Relaxed structures: Au3In with Al on 3 of 6 In sites

The cell and atoms relaxed within their starting symmetry. The learned potential PET-MAD chose the sites of any additives.

The crystal (Al3Au18In3), relaxed in r2SCAN:
24
Lattice="7.0341 -0.1161 -0.0231 3.1091 6.6462 -0.0226 0.5475 1.4074 9.1625" pbc="T T T"
Au 1.979 3.003 0.414
Au 4.487 4.746 0.363
Al 6.358 2.845 0.816
Au 4.454 1.117 1.164
Au 1.683 0.454 1.792
In 9.141 5.525 2.05
Au 3.627 3.285 2.713
Au 6.17 4.796 2.783
Au 7.752 2.58 3.092
Au 5.391 1.161 3.847
Al 2.829 1.079 3.993
Au 3.977 5.898 4.256
Au 8.321 5.043 4.73
Al 6.177 3.537 5.201
Au 3.513 3.309 5.482
Au 1.053 1.751 5.839
Au 6.112 6.213 6.127
Au 5.34 1.415 6.641
In 3.053 5.939 7.056
Au 7.732 4.14 7.365
Au 4.927 4.004 7.834
In 2.897 1.878 8.061
Au 7.238 1.688 8.816
Au 7.86 6.549 9.015
